Relaxed structures: amorphous SiO2/HfO2 with an oxide layer of 75% Pr and 25% Be

Each slab has the added oxide between SiO2 below and HfO2 above. Learned potentials melted, quenched and relaxed it. DFT then relaxed only its middle, for up to 12 steps.

A slab (Be2Hf24O107Pr6Si24), relaxed in r2SCAN:
163
Lattice="10.5 0 0 0 10.5 0 0 0 29" pbc="T T F"
O 6.974 1.133 5.217
O 1.548 0.157 5.442
O 4.211 0.313 5.398
O 9.504 0.503 5.407
O 8.792 3.213 5.407
Si 8.408 1.641 5.806
O 10.424 8.464 5.935
Si 5.689 0.572 6.068
Si 2.854 0.858 6.114
O 9.564 5.928 6.056
Si 0.152 10.073 6.101
O 3.076 2.492 6.189
O 7.142 5.053 6.334
Si 8.686 4.574 6.353
O 6.045 9.573 6.562
Si 9.586 7.378 6.832
O 8.088 7.968 6.932
O 4.683 4.481 6.951
O 5.433 1.809 7.105
Si 4.251 2.934 7.25
O 8.391 1.663 7.441
Si 5.97 5.375 7.398
O 5.741 6.997 7.477
Si 6.633 8.383 7.475
O 2.651 0.529 7.724
O 0.215 10.229 7.737
O 0.504 2.255 7.779
O 9.149 4.119 7.846
Si 9.465 2.589 8.243
Si 1.196 0.878 8.358
O 10.138 7.206 8.366
O 3.826 2.789 8.79
O 6.43 4.784 8.834
O 6.766 9.087 8.917
O 9.509 2.356 9.877
O 1.16 0.825 9.956
Si 10.039 7.296 9.981
O 5.793 1.554 10.173
Si 4.514 2.54 10.233
Si 6.016 5.164 10.35
Si 7.228 8.934 10.447
O 5.036 6.451 10.482
O 8.533 7.973 10.488
O 10.1 5.829 10.599
O 0.505 8.334 10.699
Si 0.104 1.615 10.896
O 5.062 3.928 10.906
O 7.679 10.421 10.991
O 3.427 2.056 11.315
Si 6.859 1.288 11.399
O 7.225 5.229 11.358
O 0.964 2.867 11.593
O 6.19 8.427 11.577
O 7.644 2.581 11.903
Si 5.028 7.312 11.887
O 10.002 0.847 12.125
Pr 9.349 4.445 12.08
O 3.633 8.102 12.128
Si 2.373 2.603 12.403
Pr 9.84 9.098 12.445
O 5.866 0.918 12.65
O 2.905 3.977 13.098
O 5.239 6.348 13.178
O 1.859 6.405 13.163
Pr 6.095 4.097 13.255
Si 2.572 7.886 13.336
O 1.399 8.998 13.431
O 2.243 1.462 13.566
O 8.026 5.376 13.925
O 0.482 4.28 14.048
Si 1.925 5.015 13.992
Si 6.03 0.866 14.242
O 9.524 7.689 14.461
O 4.597 1.483 14.818
O 7 2.07 14.8
O 3.211 7.97 14.828
O 6.391 9.924 14.766
Si 2.968 1.434 15.027
Si 8.477 6.546 14.998
O 5.189 4.136 15.448
O 2.612 5.363 15.441
Pr 4.874 6.524 15.634
O 7.141 7.329 15.571
O 2.369 2.733 15.799
Pr 0.995 8.863 15.803
Pr 10.299 2.832 15.897
O 2.698 0.21 16.034
O 10.291 0.349 16.073
O 9.198 5.602 16.139
Hf 6.002 2.647 16.526
Hf 6.704 9.275 16.633
Hf 2.914 4.282 17.125
O 6.039 0.631 17.242
O 5.142 8.19 17.34
O 0.83 4.387 17.52
O 8.488 9.256 17.514
O 8.606 1.881 17.64
O 7.058 3.783 17.63
O 4.16 2.575 17.745
O 0.621 7.314 17.652
O 0.923 1.866 17.899
O 4.508 5.259 17.936
Hf 9.805 5.817 18.004
Hf 9.838 0.379 18.093
Hf 2.781 0.832 18.099
O 1.39 9.831 18.224
O 7.874 6.507 18.335
Be 5.784 0.424 18.853
Be 6.64 5.821 19.033
O 4.189 10.271 18.977
Hf 7.956 2.991 19.302
O 2.654 4.202 19.294
Hf 4.639 8.336 19.312
O 6.506 9.545 19.276
Hf 0.881 3.184 19.439
O 9.562 4.269 19.354
Hf 0.927 8.265 19.42
Hf 8.083 8.29 19.406
Hf 4.668 3.635 19.508
O 6.116 1.826 19.723
O 9.74 9.505 19.659
O 2.804 7.516 19.758
O 2.545 1.731 19.899
O 9.726 1.75 19.897
O 6.424 4.502 19.859
O 9.854 6.973 19.881
O 6.136 7.063 19.901
O 0.984 2.997 21.533
O 4.476 2.997 21.53
O 7.987 2.995 21.533
O 0.982 8.246 21.526
O 4.479 8.245 21.525
O 7.988 8.245 21.527
O 0.98 0.469 21.728
O 4.478 0.468 21.725
O 7.984 0.467 21.722
O 0.979 5.716 21.726
O 4.482 5.717 21.726
O 7.98 5.715 21.722
Hf 2.729 1.584 22.017
Hf 6.231 1.582 22.009
Hf 9.732 1.586 22.015
Hf 2.73 6.831 22.008
Hf 6.232 6.832 22.01
Hf 9.731 6.833 22.008
Hf 0.98 4.246 23.119
Hf 4.479 4.245 23.117
Hf 7.98 4.248 23.116
Hf 0.98 9.493 23.113
Hf 4.479 9.493 23.112
Hf 7.983 9.496 23.112
O 2.729 0.139 23.543
O 6.231 0.141 23.535
O 9.73 0.143 23.542
O 2.732 2.95 23.493
O 6.227 2.95 23.481
O 9.735 2.951 23.492
O 2.729 5.393 23.54
O 6.232 5.393 23.543
O 9.727 5.394 23.54
O 2.733 8.196 23.482
O 6.232 8.2 23.481
O 9.734 8.2 23.483

A slab (Be2Hf24O107Pr6Si24), relaxed in r2SCAN:
163
Lattice="10.5 0 0 0 10.5 0 0 0 29" pbc="T T F"
O 3.003 5.303 5.228
O 2.218 7.992 5.261
O 0.328 6.162 5.461
O 0.389 10.054 5.498
O 3.007 0.001 5.79
O 3.948 2.685 5.781
Si 1.937 6.441 5.766
O 8.006 0.011 5.919
O 5.602 4.932 6.008
O 9.13 8.247 5.987
Si 1.809 9.397 6.023
Si 4.059 4.326 6.074
O 8.254 5.712 6.225
Si 9.542 6.713 6.339
Si 9.46 9.825 6.282
Si 3.913 1.186 6.5
O 5.473 0.71 6.656
Si 6.841 5.403 7.005
Si 6.946 0.243 7.162
O 2.064 6.485 7.391
O 3.537 4.511 7.554
O 1.465 8.93 7.586
O 6.519 6.773 7.828
O 9.767 10.467 7.772
O 3.166 1.264 7.946
O 10.076 6.903 7.865
O 6.835 9.361 8.032
O 7.665 1.368 8.113
O 7.048 4.171 8.06
Si 1.074 7.456 8.226
Si 9.141 1.09 8.788
Si 6.793 7.977 8.887
O 10.055 2.446 9.024
Si 3.502 4.097 9.097
O 4.902 3.28 9.338
Si 3.004 0.589 9.447
O 2.088 3.384 9.477
Si 6.435 3.787 9.491
O 3.408 9.509 9.553
O 1.447 0.867 9.792
O 1.445 7.357 9.806
O 8.143 8.086 9.76
Si 0.905 2.385 9.943
O 5.573 8.038 9.936
O 3.622 5.381 10.038
O 8.663 0.342 10.144
O 7.322 2.701 10.294
O 6.512 5.098 10.462
O 10.397 9.164 10.488
Si 4.284 8.68 10.639
O 3.808 1.289 10.669
Si 8.813 9.305 10.655
Si 0.79 8.026 11.159
O 0.548 2.67 11.508
O 3.662 7.456 11.469
Si 3.515 5.857 11.575
Si 7.203 2.204 11.822
O 10.337 6.944 11.861
O 4.728 9.674 11.852
O 6.146 1.023 12.009
Si 6.362 5.095 12.074
O 8.291 9.162 12.149
Si 4.404 0.901 12.162
O 1.664 8.772 12.298
O 2.265 5.291 12.36
O 8.629 1.809 12.487
O 4.81 5.34 12.465
Si 9.935 2.735 12.737
O 6.742 3.589 12.657
O 7.244 6.261 12.727
O 9.437 4.253 12.842
O 4.391 2.341 13.014
O 3.033 0.389 13.157
Hf 9.289 6.159 13.242
Pr 6.482 8.847 13.293
Pr 2.449 3.359 13.492
Si 2.24 9.53 13.63
O 0.301 2.307 14.029
O 3.178 8.521 14.507
O 6.4 0.322 14.608
O 0.981 9.936 14.618
O 0.191 6.033 14.691
O 8.471 7.513 14.652
Pr 5.805 2.822 14.945
O 3.744 3.599 15.431
O 6.891 4.861 15.607
Be 1.004 5.322 15.734
O 6.039 8.292 15.785
Pr 0.067 8.104 15.905
Pr 0.711 1.292 16.133
Hf 7.343 6.641 16.122
O 1.221 3.873 16.258
Hf 6.762 10.175 16.395
Pr 3.671 7.69 16.546
Be 2.844 3.378 16.677
O 8.724 9.806 16.689
O 1.605 6.363 16.789
O 6.268 1.556 17.049
O 2.647 1.811 17.242
O 2.011 9.226 17.233
O 8.971 6.905 17.258
O 6.087 6.546 17.829
O 9.757 1.4 17.992
O 3.067 4.14 18.09
Hf 1.257 4.867 18.295
O 6.358 9.829 18.391
O 9.713 4.646 18.474
Hf 8.946 9.931 18.695
O 3.999 8.463 18.855
O 0.027 8.662 18.857
Hf 6.144 1.488 19.088
O 7.461 3.219 19.115
Hf 6.077 4.774 19.118
Hf 2.913 2.27 19.193
O 4.913 3.128 19.206
Hf 9.426 6.762 19.203
Hf 2.068 9.179 19.179
Hf 9.464 2.808 19.332
Hf 5.903 7.906 19.369
O 1.044 3.169 19.459
O 8.001 8.327 19.452
O 1.45 0.484 19.649
O 0.899 6.247 19.713
O 4.326 0.765 19.766
O 8.024 0.83 19.833
O 7.719 5.837 19.832
O 4.757 6.057 19.853
O 2.675 2.071 21.416
O 6.172 2.072 21.413
O 9.673 2.073 21.413
O 2.675 7.319 21.4
O 6.178 7.322 21.399
O 9.682 7.319 21.397
O 2.678 4.789 21.599
O 6.177 4.793 21.591
O 9.677 4.792 21.597
O 2.676 10.044 21.604
O 6.175 10.046 21.607
O 9.678 10.046 21.601
Hf 0.927 0.66 21.895
Hf 4.426 0.661 21.899
Hf 7.927 0.661 21.896
Hf 0.928 5.907 21.88
Hf 4.427 5.908 21.878
Hf 7.927 5.91 21.878
Hf 2.677 3.324 22.998
Hf 6.176 3.328 22.993
Hf 9.675 3.325 22.995
Hf 2.676 8.568 22.987
Hf 6.177 8.57 22.989
Hf 9.678 8.569 22.985
O 0.922 2.026 23.37
O 4.428 2.029 23.373
O 7.924 2.031 23.369
O 0.927 4.469 23.413
O 4.428 4.474 23.413
O 7.924 4.475 23.412
O 0.926 7.271 23.355
O 4.43 7.276 23.351
O 7.929 7.277 23.351
O 0.927 9.713 23.417
O 4.423 9.717 23.422
O 7.93 9.717 23.417

A slab (Be2Hf24O107Pr6Si24), relaxed in r2SCAN:
163
Lattice="10.5 0 0 0 10.5 0 0 0 29" pbc="T T F"
O 2.867 2.865 5.346
O 5.545 3.432 5.313
O 0.218 3.483 5.308
O 0.972 0.906 5.444
O 7.656 1.917 5.382
O 0.403 8.743 5.502
O 8.999 10.304 5.501
O 10.279 6.094 5.619
O 8.203 4.44 5.717
Si 1.363 2.436 5.835
Si 7.058 3.302 5.929
O 2.228 7.192 6.031
Si 0.024 10.211 6.023
Si 9.795 4.607 6.069
Si 7.805 0.562 6.246
Si 4.264 2.882 6.192
Si 0.621 7.326 6.242
O 6.435 10.212 6.242
O 4.045 9.175 6.492
O 4.459 1.349 6.721
Si 3.308 7.849 7.04
Si 5.028 10.358 7.024
O 4.31 6.599 7.33
O 4.238 3.925 7.45
O 1.403 2.57 7.456
O 6.815 3.069 7.5
O 10.083 4.404 7.68
O 0.079 10.281 7.66
O 8.265 0.832 7.791
O 0.199 7.421 7.826
O 2.075 5.135 7.861
Si 3.682 5.298 8.083
Si 1.043 3.939 8.256
O 2.537 8.238 8.429
O 5.268 10.115 8.604
Si 9.358 0.05 8.713
Si 1.013 8.373 8.815
Si 6.835 3.368 9.064
O 8.734 9.112 9.165
O 6.265 4.868 9.339
O 8.361 3.36 9.606
O 3.746 5.702 9.64
O 5.903 2.281 9.791
O 1.154 3.641 9.814
O 9.78 0.851 10.036
O 7.451 6.984 10.129
Si 5.231 9.673 10.167
O 4.466 8.266 10.27
O 0.689 8.745 10.253
Si 7.991 8.484 10.511
O 3.499 2.807 10.745
Si 6.609 5.732 10.674
O 6.729 9.477 10.745
Si 3.995 6.803 10.841
O 4.564 0.393 11.006
Si 4.878 1.996 11.027
Si 8.882 4.011 11.006
O 9.792 5.279 10.984
Si 1.96 3.083 11.117
O 1.27 1.678 11.495
Si 10.191 1.287 11.579
O 7.373 4.565 11.644
O 5.343 6.169 11.552
O 2.736 6.945 11.754
O 8.865 8.318 11.831
O 9.356 2.728 11.895
Pr 0.484 7.032 11.883
O 1.775 4.182 12.29
O 5.55 2.5 12.392
Be 6.618 3.513 12.722
O 9.903 0.426 12.866
Si 1.51 4.292 13.912
O 0.55 8.355 13.9
O 7.276 3.507 14.056
O 0.709 5.757 14.075
O 7.434 0.276 14.209
Pr 8.53 8.859 14.151
O 0.727 3.023 14.45
Pr 9.156 2.11 14.578
O 7.211 6.796 14.56
O 2.857 4.47 14.735
Si 0.777 7.14 14.996
Pr 5.962 1.533 15.235
Hf 6.94 5.119 15.455
O 5.28 3.813 15.62
Pr 1.503 10.117 15.595
O 3.744 1.143 15.729
O 2.138 7.517 15.745
O 9.779 0.229 15.83
O 9.898 7.323 15.843
O 8.646 4.36 16.153
Hf 3.465 3.388 16.262
O 7.428 1.586 17.139
O 6.074 5.907 17.201
Pr 4.078 7.388 17.212
O 2.233 2.053 17.406
O 2.774 9.478 17.425
O 5.36 9.574 17.477
O 0.285 9.33 17.632
O 3.394 4.934 17.662
O 0.454 5.673 17.699
O 10.085 2.307 17.819
Hf 9.216 0.411 17.871
Hf 3.897 0.602 17.921
O 4.769 2.516 17.924
Hf 9.713 7.523 17.853
Hf 9.429 4.249 17.968
O 8.201 8.928 17.955
O 8.488 6.137 18.582
Be 4.041 3.833 18.803
Hf 6.595 2.184 19.002
O 7.762 3.81 19.025
Hf 6.626 5.663 19.106
O 2.687 7.364 19.064
Hf 6.559 9.386 19.079
Hf 1.266 2.174 19.166
Hf 1.791 5.505 19.202
Hf 1.602 9.196 19.187
O 7.809 0.555 19.385
O 2.604 0.511 19.469
O 5.696 7.503 19.484
O 0.058 0.437 19.576
O 5.285 0.518 19.58
O 2.688 3.701 19.584
O 5.329 4.132 19.645
O 0.168 7.616 19.633
O 0.191 4.026 19.656
O 1.304 2.248 21.278
O 6.553 2.247 21.276
O 1.306 5.749 21.279
O 6.556 5.749 21.279
O 1.305 9.248 21.278
O 6.555 9.247 21.279
O 4.026 2.246 21.473
O 9.277 2.245 21.472
O 4.026 5.744 21.473
O 9.277 5.745 21.474
O 4.027 9.243 21.474
O 9.276 9.245 21.474
Hf 5.14 0.495 21.761
Hf 10.39 0.495 21.761
Hf 5.14 3.994 21.761
Hf 10.392 3.994 21.762
Hf 5.141 7.495 21.763
Hf 10.391 7.496 21.762
Hf 2.554 2.244 22.862
Hf 7.804 2.244 22.862
Hf 2.555 5.743 22.864
Hf 7.805 5.743 22.863
Hf 2.555 9.242 22.863
Hf 7.805 9.243 22.862
O 1.259 0.497 23.235
O 6.508 0.499 23.235
O 1.258 3.997 23.236
O 6.509 3.997 23.234
O 1.258 7.499 23.238
O 6.508 7.498 23.237
O 3.7 0.493 23.284
O 8.95 0.493 23.284
O 3.701 3.993 23.287
O 8.951 3.993 23.286
O 3.699 7.491 23.286
O 8.949 7.493 23.286

A slab (Be2Hf24O107Pr6Si24), relaxed in r2SCAN:
163
Lattice="10.5 0 0 0 10.5 0 0 0 29" pbc="T T F"
O 1.528 5.65 5.351
O 10.086 7.745 5.45
O 7.409 8.107 5.538
O 4.692 8.739 5.491
O 2.846 0.21 5.599
O 0.362 1.265 5.626
O 2.357 2.89 5.552
O 3.949 4.829 5.975
Si 0.961 7.053 6.032
O 2.122 8.178 5.97
O 8.904 10.155 6.019
Si 1.901 1.433 6.114
Si 2.369 4.428 6.105
Si 8.849 8.543 6.171
Si 3.306 9.261 6.198
O 8.444 2.309 6.251
O 6.804 4.389 6.264
Si 5.981 8.136 6.302
Si 9.491 1.085 6.471
Si 5.364 5.053 6.745
O 5.612 6.641 6.785
Si 8.04 3.655 7.075
O 9.398 4.539 7.326
O 0.579 6.617 7.549
O 1.598 4.3 7.561
O 6.166 9.104 7.609
O 1.927 1.31 7.747
O 8.875 8.168 7.745
O 3.611 9.394 7.797
O 9.86 1.13 8.058
Si 0.256 5.11 8.064
O 5.057 4.369 8.176
O 7.438 3.297 8.552
Si 4.966 9.235 8.688
Si 0.757 1.27 8.863
Si 6.077 3.801 9.29
Si 9.079 8.042 9.327
O 4.76 7.703 9.357
O 0.209 5.106 9.689
O 0.164 8.139 9.712
O 1.177 0.017 9.755
O 0.81 2.559 9.809
O 8.431 6.666 9.77
O 5.295 2.583 9.999
O 2.701 5.9 10.044
O 4.993 10.181 10.032
O 8.362 9.317 10.059
Si 3.647 7.197 10.402
O 6.304 4.934 10.468
O 2.609 8.391 10.637
Si 1.131 9.113 10.571
Si 1.352 5.445 10.801
O 3.008 2.032 11.316
Si 1.491 2.555 11.265
Si 4.559 2.505 11.425
Pr 8.683 5.515 11.636
O 8.836 3.174 11.689
O 1.575 4.106 11.711
O 4.457 6.59 11.735
Si 8.141 9.447 11.652
Si 5.131 10.17 11.709
Si 5.518 5.323 11.893
O 0.654 6.426 11.886
O 0.672 9.451 12.023
O 6.563 9.53 12.001
O 8.724 0.425 12.075
O 4.686 3.933 12.195
O 5.216 1.273 12.256
O 0.542 1.744 12.293
Si 9.368 1.872 12.374
O 8.644 8.189 12.508
O 4.064 9.528 12.7
O 6.668 5.712 12.926
Si 0.63 6.454 13.595
O 9.64 5.902 13.891
O 9.256 1.854 14.021
O 1.983 5.617 13.978
Be 1.929 4.075 14.146
Pr 0.46 10.126 14.1
O 0.993 7.878 14.21
Pr 3.448 7.866 14.281
Pr 7.894 7.487 14.6
O 3.166 3.453 14.827
Pr 4.186 1.28 14.873
Be 9.852 2.958 14.999
O 0.73 3.549 14.992
O 6.133 10.288 15.075
O 5.651 7.61 15.171
O 8.977 9.712 15.203
O 2.537 9.989 15.199
Hf 7.649 1.097 15.259
O 6.171 2.438 15.274
O 8.796 2.981 16.109
Hf 2.276 4.173 16.627
Pr 5.769 4.29 16.709
O 3.709 8.138 16.74
Hf 5.644 8.972 16.672
O 3.794 5.53 16.868
O 7.639 8.258 16.914
O 0.468 0.382 17.006
O 7.83 5.516 16.992
O 0.6 5.602 17.012
O 0.59 8.378 17.046
O 4.287 0.137 17.088
O 7.785 0.482 17.108
O 3.599 2.796 17.314
Hf 9.338 9.434 17.339
Hf 2.271 9.56 17.287
Hf 9.564 4.317 17.466
O 0.919 3.195 17.765
O 6.003 2.707 18.362
Hf 3.955 6.765 18.527
O 5.705 7.961 18.465
Hf 0.423 1.527 18.646
Hf 4.322 1.453 18.614
Hf 7.512 6.84 18.563
Hf 0.647 6.914 18.601
Hf 7.549 1.564 18.755
O 9.177 2.758 18.777
O 9.294 7.959 18.775
O 2.363 8.129 18.838
O 2.339 0.516 18.931
O 5.801 5.52 18.996
O 9.342 0.176 19.092
O 2.319 5.537 19.099
O 9.372 5.483 19.113
O 5.92 0.27 19.164
O 0.587 1.412 20.742
O 4.088 1.41 20.744
O 7.59 1.413 20.744
O 0.59 6.66 20.742
O 4.089 6.66 20.739
O 7.589 6.663 20.742
O 0.593 4.134 20.938
O 4.091 4.134 20.939
O 7.591 4.135 20.937
O 0.595 9.385 20.94
O 4.091 9.384 20.94
O 7.591 9.386 20.939
Hf 2.344 -0.001 21.23
Hf 5.841 -0.001 21.229
Hf 2.342 5.249 21.226
Hf 5.841 5.249 21.225
Hf 9.342 5.249 21.224
Hf 9.343 10.499 21.227
Hf 0.592 2.662 22.327
Hf 4.091 2.664 22.329
Hf 7.592 2.664 22.327
Hf 0.592 7.912 22.326
Hf 4.091 7.911 22.326
Hf 7.59 7.913 22.326
O 2.339 1.371 22.699
O 5.841 1.37 22.699
O 9.342 1.367 22.699
O 9.342 3.808 22.75
O 2.343 6.62 22.696
O 5.84 6.619 22.696
O 9.34 6.617 22.697
O 9.342 9.057 22.75
O 2.342 3.812 22.756
O 5.842 3.811 22.753
O 2.342 9.061 22.758
O 5.841 9.06 22.755

A slab (Be2Hf24O107Pr6Si24), relaxed in r2SCAN:
163
Lattice="10.5 0 0 0 10.5 0 0 0 29" pbc="T T F"
O 2.8 1.732 5.163
O 3.78 4.45 5.257
O 2.109 9.531 5.396
O 5.702 6.305 5.511
O 2.849 6.98 5.588
Si 3.501 2.99 5.946
Si 4.111 5.93 5.907
O 8.087 7.658 5.982
Si 2.239 0.499 6.094
Si 1.842 8.138 6.237
O 0.204 7.961 6.294
O 4.866 2.257 6.436
O 8.111 5.045 6.384
Si 7.133 6.383 6.384
O 0.777 1.049 6.521
O 9.102 10.183 6.499
O 8.94 2.442 6.809
Si 9.228 8.556 6.751
Si 9.775 1.052 7.108
O 2.535 3.349 7.21
O 3.264 0.193 7.375
Si 8.142 3.76 7.409
O 4.159 5.885 7.531
O 6.579 3.515 7.687
O 2.259 8.384 7.806
Si 5.511 2.351 7.91
O 6.653 6.576 7.926
O 4.837 8.443 7.94
O 8.918 8.432 8.342
Si 3.508 9.333 8.269
Si 5.133 6.892 8.374
O 6.283 1.079 8.556
O 9.939 0.973 8.728
Si 2.794 3.078 8.779
O 8.663 4.085 8.92
O 4.367 2.756 8.979
Si 9.259 9.898 9.306
O 1.89 1.977 9.552
O 2.549 4.463 9.585
O 3.173 9.425 9.829
O 5.058 6.576 9.952
O 7.935 10.407 10.037
Si 6.557 0.753 10.156
O 8.779 6.652 10.197
Si 8.566 5.029 10.252
O 10.089 9.066 10.455
O 5.426 10.197 10.622
O 7.024 4.81 10.731
Si 1.879 1.754 11.166
O 6.534 1.962 11.199
Si 2.868 4.54 11.157
Si 5.701 5.67 11.152
Si 9.303 7.831 11.2
Si 3.942 9.904 11.163
O 9.798 4.637 11.316
O 4.452 4.609 11.529
O 3.12 0.783 11.564
O 0.384 1.441 11.709
O 1.932 5.749 11.694
O 2.362 3.162 11.898
O 8.073 8.464 12.033
Si 0.35 5.519 12.233
O 10.297 7.067 12.262
O 4.016 8.925 12.42
O 6.027 6.443 12.47
O 9.083 0.028 13.249
Si 10.371 0.992 13.217
Pr 5.468 2.293 13.2
Si 7.858 9.461 13.323
O 6.475 10.38 13.357
O 1.188 0.145 13.656
O 0.663 5.002 13.699
O 3.85 0.717 14.227
O 10.088 2.212 14.244
Hf 4.928 9.336 14.249
Pr 7.136 6.184 14.382
Pr 2.651 6.647 14.384
O 6.722 3.76 14.542
O 7.697 8.476 14.578
Si 2.411 0.06 14.705
O 4.957 7.387 14.721
O 3.833 4.043 14.809
O 2.805 9.014 14.81
Pr 1.575 3.271 15.175
O 1.89 0.93 15.963
O 5.965 1.865 16.026
Pr 8.316 2.738 15.951
O 8.998 5.059 16.06
O 1.354 5.4 16.14
Hf 5.101 3.826 16.344
O 5.241 9.524 16.318
O 5.986 5.77 16.444
O 3.048 7.13 16.514
Be 10.409 5.25 16.636
Hf 4.989 7.511 16.862
O 0.488 2.84 17.335
O 3.898 2.366 17.44
Hf 5.262 0.752 17.571
O 6.961 3.71 17.691
O 3.732 4.733 17.768
Hf 1.643 1.035 18.005
Hf 2.191 6.085 18.027
O 3.38 10.363 18.012
O 10.351 0.042 18.07
O 7.342 0.315 18.128
Pr 7.988 5.941 18.105
O 6.612 7.832 18.063
O 0.027 5.441 18.176
Be 8.926 0.73 18.718
O 4.047 7.283 18.729
O 1.547 7.843 18.88
O 8.975 2.259 19.068
O 8.902 7.851 19.211
Hf 0.125 3.681 19.273
O 5.392 1.977 19.388
Hf 3.773 3.449 19.352
Hf 0.011 8.976 19.441
Hf 7.207 9.159 19.364
O 1.885 2.39 19.451
Hf 3.396 8.965 19.461
Hf 7.07 3.066 19.573
O 1.976 4.883 19.816
O 5.303 9.78 19.807
O 5.473 4.545 19.931
O 8.724 4.635 19.915
O 1.731 10.178 19.937
O 8.87 10.268 20.011
O 3.596 3.619 21.55
O 0.095 8.87 21.55
O 0.096 3.62 21.553
O 7.096 3.618 21.552
O 3.597 8.868 21.55
O 7.096 8.869 21.551
O 0.096 0.896 21.747
O 3.596 0.895 21.746
O 7.097 0.896 21.748
O 0.097 6.148 21.744
O 3.596 6.146 21.748
O 7.098 6.145 21.747
Hf 1.846 5.034 22.035
Hf 5.346 5.033 22.035
Hf 8.847 5.033 22.035
Hf 1.845 10.283 22.032
Hf 5.346 10.283 22.035
Hf 8.845 10.284 22.035
Hf 0.097 2.369 23.136
Hf 3.596 2.369 23.134
Hf 7.096 2.37 23.136
Hf 0.097 7.618 23.133
Hf 3.597 7.619 23.135
Hf 7.098 7.618 23.135
O 1.849 3.664 23.508
O 5.342 3.664 23.508
O 8.843 3.665 23.51
O 1.845 8.914 23.506
O 5.346 8.913 23.508
O 8.845 8.914 23.508
O 1.845 1.223 23.558
O 5.346 1.223 23.559
O 8.847 1.225 23.56
O 1.845 6.473 23.56
O 5.347 6.473 23.56
O 8.849 6.473 23.56

A slab (Be2Hf24O107Pr6Si24), relaxed in r2SCAN:
163
Lattice="10.5 0 0 0 10.5 0 0 0 29" pbc="T T F"
O 2.996 5.014 5.079
O 5.246 6.572 5.42
O 5.366 3.873 5.48
Si 4.455 5.193 5.782
O 0.257 4.085 6.043
O 7.318 8.254 6.014
Si 1.819 4.564 6.146
O 7.016 1.911 6.218
O 10.146 8.079 6.368
Si 5.887 7.631 6.504
O 3.101 0.407 6.6
Si 5.922 2.995 6.74
O 2.465 3.141 6.668
O 1.563 6.036 6.81
O 4.772 8.794 6.757
Si 8.675 8.676 6.852
O 8.685 10.321 6.901
Si 0.922 7.451 7.249
O 2.119 8.527 7.186
Si 8.118 1.306 7.252
Si 3.167 1.871 7.348
Si 3.418 9.474 7.333
O 9.255 2.443 7.363
O 4.248 5.209 7.44
O 4.739 2.2 7.496
Si 10.026 3.853 7.497
O 6.521 4.073 7.831
O 9.201 5.213 7.897
O 6.17 6.789 7.878
O 8.483 7.932 8.278
Si 5.619 5.339 8.35
O 7.323 1.287 8.667
O 0.644 3.569 8.651
O 0.328 7.123 8.742
O 2.486 1.594 8.803
Si 9.276 6.598 8.796
O 3.622 9.763 8.936
O 2.914 4.517 9.735
O 5.33 5.41 9.947
Si 1.341 3.972 10.079
Si 7.08 0.829 10.167
Si 1.993 1.192 10.328
O 8.775 6.47 10.299
O 5.83 10.271 10.273
Si 4.226 9.886 10.399
O 0.642 0.278 10.627
Si 3.916 5.293 10.659
O 8.355 10.438 10.709
O 1.714 2.651 10.963
O 0.709 5.075 10.988
O 3.289 0.525 11.067
O 6.662 2.096 11.06
O 4.304 8.515 11.204
O 9.553 2.141 11.305
Si 9.734 0.532 11.508
O 8.558 4.442 11.842
Si 8.637 6.047 11.876
O 3.568 5.987 11.998
Pr 6.639 8.785 12.249
O 7.265 6.657 12.407
Si 9.235 3.172 12.52
Be 3.719 7.769 12.498
Si 6.455 2.154 12.689
O 9.767 6.58 12.934
O 9.514 0.07 13.028
O 5.39 3.258 13.094
O 2.272 8.03 13.104
O 6.269 0.627 13.24
Pr 1.35 5.605 13.173
O 7.981 2.464 13.342
O 0.078 3.429 13.379
O 4.921 7.847 13.493
O 1.937 0.202 13.984
Si 2 9.149 14.297
O 7.328 8.721 14.538
Pr 7.844 0.482 14.946
Pr 1.261 2.155 14.889
O 2.693 3.986 15.038
Pr 5.15 4.324 15.102
O 8.632 4.691 15.072
Pr 8.824 6.934 15.173
O 0.736 8.555 15.211
Hf 5.455 7.989 15.342
O 3.208 8.81 15.419
O 1.003 5.873 15.567
O 6.905 2.725 15.846
O 6.548 6.359 15.758
O 9.508 2.221 15.871
Si 8.353 3.441 15.98
O 4.07 6.46 16.046
Be 1.83 4.65 16.297
Hf 2.065 7.361 16.368
O 5.666 9.727 16.474
O 1.03 3.529 17.145
O 4.492 3.749 17.49
O 8.614 3.838 17.614
O 8.614 8.267 17.639
O 0.907 0.683 17.745
O 2.459 5.492 17.668
O 8.788 0.694 17.863
O 0.78 7.923 17.867
Hf 10.184 2.389 18.024
Hf 4.53 5.998 18.029
O 3.345 7.973 18.039
O 3.959 1.055 18.1
Hf 4.792 9.478 18.202
Hf 10.144 9.548 18.235
O 5.796 7.621 18.364
Si 4.654 2.521 18.521
O 6.204 2.291 19.02
O 6.069 5.135 19.001
Hf 7.568 7.925 19.271
Hf 2.218 0.811 19.424
Hf 7.726 4.388 19.392
Hf 1.975 4.489 19.408
O 6.37 9.81 19.4
Hf 7.588 0.874 19.454
Hf 1.97 7.705 19.542
O 1.06 2.577 19.594
O 3.653 2.786 19.828
O 8.541 6.162 19.805
O 1.026 9.615 19.754
O 8.852 2.567 19.851
O 0.908 6.014 19.876
O 3.534 6.048 19.878
O 8.871 9.574 19.894
O 3.552 9.723 19.929
O 2.415 0.887 21.548
O 7.666 0.887 21.538
O 2.416 4.366 21.547
O 7.667 4.365 21.539
O 2.429 7.876 21.543
O 7.679 7.876 21.534
O 4.944 0.878 21.743
O 10.196 0.878 21.744
O 4.945 4.371 21.743
O 10.196 4.371 21.745
O 4.955 7.875 21.731
O 10.207 7.874 21.735
Hf 3.828 2.625 22.034
Hf 9.079 2.624 22.027
Hf 3.84 6.124 22.025
Hf 9.092 6.122 22.021
Hf 3.839 9.625 22.027
Hf 9.092 9.625 22.019
Hf 1.17 0.875 23.135
Hf 6.423 0.876 23.126
Hf 1.171 4.371 23.134
Hf 6.423 4.371 23.127
Hf 1.177 7.873 23.128
Hf 6.429 7.874 23.119
O 2.466 2.627 23.516
O 7.716 2.626 23.507
O 2.474 6.123 23.498
O 5.284 6.129 23.547
O 7.724 6.123 23.489
O 2.474 9.627 23.499
O 5.285 9.622 23.549
O 7.725 9.627 23.488
O 0.022 2.624 23.557
O 5.275 2.626 23.556
O 0.033 6.127 23.552
O 0.032 9.621 23.55
